Relaxed structures: Fdd2 Au2O3(010) on F-43m BP(110)

3 cells of Au2O3(010) on 4 of BP(110), with [101] along [1-1-2]; the film is strained by −0.8% and −3.9% in the plane and +1.9% along its normal. The learned potential PET-MAD placed the film on the substrate, for up to three pairs of terminations. DFT then relaxed up to 6 Å on each side of the interface, with the rest of the substrate held and the rest of the film rigid, and the same atoms of each slab alone.

The interface (42 Au, 56 B, 63 O and 56 P atoms), relaxed in r2SCAN+rVV10:
217
Lattice="3.201 4.527 0 -9.6031 4.527 0 0 0 57.6" pbc="T T F"
P 0.001 1.087 6.758
P -6.402 5.614 6.758
P -3.201 5.614 6.758
P 0 5.614 6.758
B -1.599 2.029 7.229
B -8.002 6.556 7.229
B -4.801 6.556 7.229
B -1.599 6.556 7.229
B 0 0.004 8.477
P -4.801 3.427 8.5
P -1.6 3.427 8.5
P 1.601 3.427 8.5
B -6.402 4.531 8.477
B -3.201 4.531 8.477
B 0 4.531 8.477
P -4.801 7.954 8.5
P 0.001 1.128 10.097
B -1.599 2.262 10.11
P -6.401 5.655 10.097
P -3.2 5.655 10.097
P 0.001 5.655 10.097
B -8.002 6.789 10.11
B -4.801 6.789 10.11
B -1.599 6.789 10.11
B 0 0 11.703
P -4.802 3.395 11.703
P -1.6 3.395 11.703
P 1.6 3.395 11.703
B -6.402 4.527 11.703
B -3.201 4.527 11.703
B 0 4.527 11.703
P -4.802 7.922 11.703
P 0 1.132 13.304
B -4.802 2.263 13.304
B -1.6 2.264 13.304
B 1.6 2.264 13.304
P -6.402 5.659 13.304
P -3.201 5.659 13.304
P 0 5.659 13.304
B -4.802 6.79 13.304
B 0 0 14.905
P -4.802 3.395 14.905
P -1.6 3.395 14.905
P 1.6 3.395 14.905
B -6.402 4.527 14.905
B -3.201 4.527 14.905
B 0 4.527 14.905
P -4.802 7.922 14.905
P 0 1.132 16.505
B -4.802 2.264 16.505
B -1.6 2.264 16.505
B 1.6 2.264 16.505
P -6.402 5.659 16.505
P -3.201 5.659 16.505
P 0 5.659 16.505
B -4.802 6.79 16.505
B 0 0 18.105
P -4.802 3.395 18.105
P -1.6 3.395 18.105
P 1.6 3.395 18.105
B -6.402 4.527 18.105
B -3.201 4.527 18.105
B 0 4.527 18.105
P -4.802 7.922 18.105
P 0 1.132 19.706
B -4.802 2.263 19.706
B -1.6 2.264 19.706
B 1.6 2.264 19.706
P -6.402 5.659 19.706
P -3.201 5.659 19.706
P 0 5.659 19.706
B -4.802 6.79 19.706
B 0 0 21.307
P -4.802 3.395 21.307
P -1.6 3.395 21.307
P 1.6 3.395 21.307
B -6.402 4.527 21.307
B -3.201 4.527 21.307
B 0 4.527 21.307
P -4.802 7.922 21.307
P 0.006 1.148 22.888
B -1.595 2.278 22.925
B 1.604 2.273 22.901
P -6.41 5.644 22.908
P -3.203 5.658 22.913
P 0.008 5.662 22.924
B -4.814 6.777 22.903
B -1.593 6.785 22.915
B 0.008 0.031 24.473
P -4.793 3.374 24.525
P -1.6 3.427 24.539
P 1.623 3.431 24.485
B -6.411 4.475 24.503
B -3.208 4.527 24.521
P -4.825 7.903 24.497
B 0.014 4.554 24.551
P 0.036 1.227 26.022
B -7.94 6.788 26.03
P -6.457 5.556 26.105
P -3.213 5.669 26.114
B -4.854 6.696 26.067
B -1.613 6.757 26.143
B -1.58 2.33 26.168
P 0.045 5.667 26.209
P 1.763 3.387 27.595
B -9.501 4.655 27.581
P -4.98 7.79 27.623
P -4.896 3.433 27.667
P -1.579 3.511 27.779
B 0.131 4.448 27.79
B -3.279 4.646 27.782
B -6.623 4.11 28.327
O 0.293 0.963 28.673
O -1.667 2.607 29.123
O -3.698 5.213 29.072
Au -6.464 7.017 29.376
O -6.728 4.627 29.567
Au 1.039 5.161 29.602
Au -4.122 3.29 29.783
O 0.799 3.329 30.276
O -1.353 6.002 30.352
Au -8.56 5.049 30.538
Au -3.229 6.292 30.805
Au -1.04 3.411 30.928
O -5.218 6.566 31.158
O -0.792 0.759 31.364
O -2.983 3.666 31.476
O -7.762 5.753 32.341
O -5.688 2.836 32.384
O -0.266 4.363 32.488
Au -5.821 5.549 32.819
Au -3.676 2.56 32.947
Au 1.736 4.074 32.887
O -3.983 5.379 33.45
O -6.04 8.353 33.486
O -1.837 2.338 33.553
Au 0.768 1.11 34.065
Au -1.38 4.142 34.129
Au -3.556 7.169 34.071
O 1.129 3.077 34.554
O -6.34 4.586 34.554
O -1.005 6.095 34.554
O -0.47 0.813 35.677
O -2.604 3.831 35.677
O -4.739 6.849 35.677
Au -2.99 1.872 36.152
Au 2.345 3.381 36.152
Au -5.124 4.89 36.152
O -5.535 3.075 36.753
O -0.2 4.585 36.753
O -7.669 6.093 36.753
Au 0.085 1.775 37.357
Au -2.049 4.793 37.357
Au -4.183 7.811 37.357
O -1.899 2.078 37.829
O -4.033 5.096 37.829
O -6.167 8.114 37.829
O 0.767 2.833 38.951
O -6.702 4.342 38.951
O -1.366 5.851 38.951
Au -4.72 4.041 39.425
Au 0.615 5.55 39.425
Au -6.854 7.059 39.425
O -0.737 0.816 40.024
O -2.871 3.834 40.024
O -5.005 6.852 40.024
Au -0.325 2.629 40.628
Au -7.795 4.138 40.628
Au -2.46 5.647 40.628
O -5.273 3.077 41.105
O 0.062 4.586 41.105
O -7.407 6.095 41.105
O -1.537 2.322 42.227
O -3.672 5.34 42.227
O -5.806 8.358 42.227
Au -4.057 3.381 42.703
Au 1.278 4.89 42.703
Au -6.191 6.399 42.703
O 0.867 3.075 43.304
O -6.602 4.585 43.304
O -1.267 6.093 43.304
Au -0.982 3.284 43.908
Au -8.451 4.793 43.908
Au -3.116 6.302 43.908
O -0.832 0.569 44.38
O -2.966 3.587 44.38
O -5.1 6.605 44.38
O -5.635 2.833 45.502
O -0.299 4.342 45.502
O -7.769 5.851 45.502
Au -3.667 2.545 45.984
Au 1.668 4.054 45.984
Au -5.801 5.563 45.984
O -1.817 2.351 46.556
O -3.951 5.369 46.556
O -6.085 8.387 46.556
Au 0.714 1.147 47.169
Au -1.42 4.165 47.169
Au -3.554 7.183 47.169
O 1.107 3.099 47.666
O -6.362 4.608 47.666
O -1.027 6.117 47.666
O -0.58 0.939 48.662
O -2.714 3.957 48.662
O -4.848 6.975 48.662
Au -3.085 2.088 49.322
Au 2.25 3.597 49.322
Au -5.219 5.106 49.322
O -5.718 3.362 50.153
O -0.383 4.871 50.153
O -7.852 6.38 50.153
Au -0.159 2.224 50.398
Au -7.628 3.733 50.398
Au -2.293 5.242 50.398
O -2.018 2.641 50.868
O -4.152 5.659 50.868
O -6.287 8.677 50.868

The strained slab of Fdd2 Au2O3(010) alone (42 Au and 63 O atoms), relaxed in r2SCAN+rVV10:
105
Lattice="3.201 4.527 0 -9.6031 4.527 0 0 0 35.84" pbc="T T F"
O -1.909 2.558 7.168
O -4.046 5.576 7.166
O -6.177 8.593 7.164
Au -4.307 3.681 7.64
Au 1.029 5.191 7.645
Au -6.442 6.699 7.637
O 0.708 3.291 8.017
O -6.763 4.801 8.009
O -1.428 6.31 8.01
Au -1.131 3.428 8.719
Au -8.601 4.936 8.716
Au -3.266 6.446 8.718
O -0.876 0.707 9.349
O -3.009 3.726 9.349
O -5.143 6.746 9.35
O -5.643 2.859 10.358
O -0.308 4.369 10.36
O -7.777 5.877 10.358
Au -3.678 2.587 10.855
Au 1.656 4.095 10.855
Au -5.812 5.606 10.855
O -1.839 2.365 11.465
O -3.973 5.384 11.464
O -6.108 8.402 11.465
Au 0.738 1.153 12.039
Au -1.396 4.171 12.039
Au -3.53 7.189 12.039
O 1.125 3.101 12.512
O -6.345 4.61 12.512
O -1.009 6.119 12.512
O -0.475 0.838 13.634
O -2.609 3.855 13.634
O -4.743 6.873 13.634
Au -2.995 1.896 14.11
Au 2.34 3.405 14.11
Au -5.129 4.914 14.11
O -5.54 3.1 14.711
O -0.204 4.609 14.711
O -7.673 6.117 14.711
Au 0.08 1.799 15.315
Au -2.054 4.817 15.315
Au -4.188 7.835 15.315
O -1.903 2.102 15.787
O -4.037 5.12 15.787
O -6.172 8.138 15.787
O 0.763 2.858 16.909
O -6.706 4.367 16.909
O -1.371 5.875 16.909
Au -4.724 4.065 17.382
Au 0.611 5.574 17.382
Au -6.859 7.083 17.382
O -0.741 0.84 17.981
O -2.875 3.858 17.981
O -5.009 6.876 17.981
Au -0.33 2.653 18.585
Au -7.799 4.162 18.585
Au -2.464 5.671 18.585
O -5.277 3.101 19.062
O 0.058 4.61 19.062
O -7.411 6.119 19.062
O -1.542 2.346 20.185
O -3.676 5.364 20.185
O -5.81 8.382 20.185
Au -4.062 3.405 20.66
Au 1.274 4.914 20.66
Au -6.196 6.423 20.66
O 0.863 3.1 21.261
O -6.606 4.609 21.261
O -1.271 6.117 21.261
Au -0.987 3.308 21.865
Au -8.456 4.817 21.865
Au -3.121 6.326 21.865
O -0.836 0.593 22.338
O -2.97 3.611 22.338
O -5.105 6.629 22.338
O -5.639 2.858 23.459
O -0.304 4.367 23.459
O -7.773 5.875 23.459
Au -3.672 2.569 23.942
Au 1.663 4.078 23.942
Au -5.806 5.587 23.942
O -1.822 2.375 24.514
O -3.956 5.393 24.514
O -6.09 8.411 24.514
Au 0.709 1.171 25.127
Au -1.425 4.189 25.127
Au -3.559 7.207 25.127
O 1.102 3.123 25.623
O -6.367 4.632 25.623
O -1.032 6.141 25.623
O -0.584 0.963 26.62
O -2.718 3.981 26.62
O -4.852 6.999 26.62
Au -3.09 2.112 27.279
Au 2.245 3.621 27.279
Au -5.224 5.13 27.279
O -5.722 3.386 28.111
O -0.387 4.895 28.111
O -7.856 6.404 28.111
Au -0.163 2.248 28.356
Au -7.633 3.757 28.356
Au -2.297 5.266 28.356
O -2.023 2.665 28.825
O -4.157 5.683 28.825
O -6.291 8.701 28.825
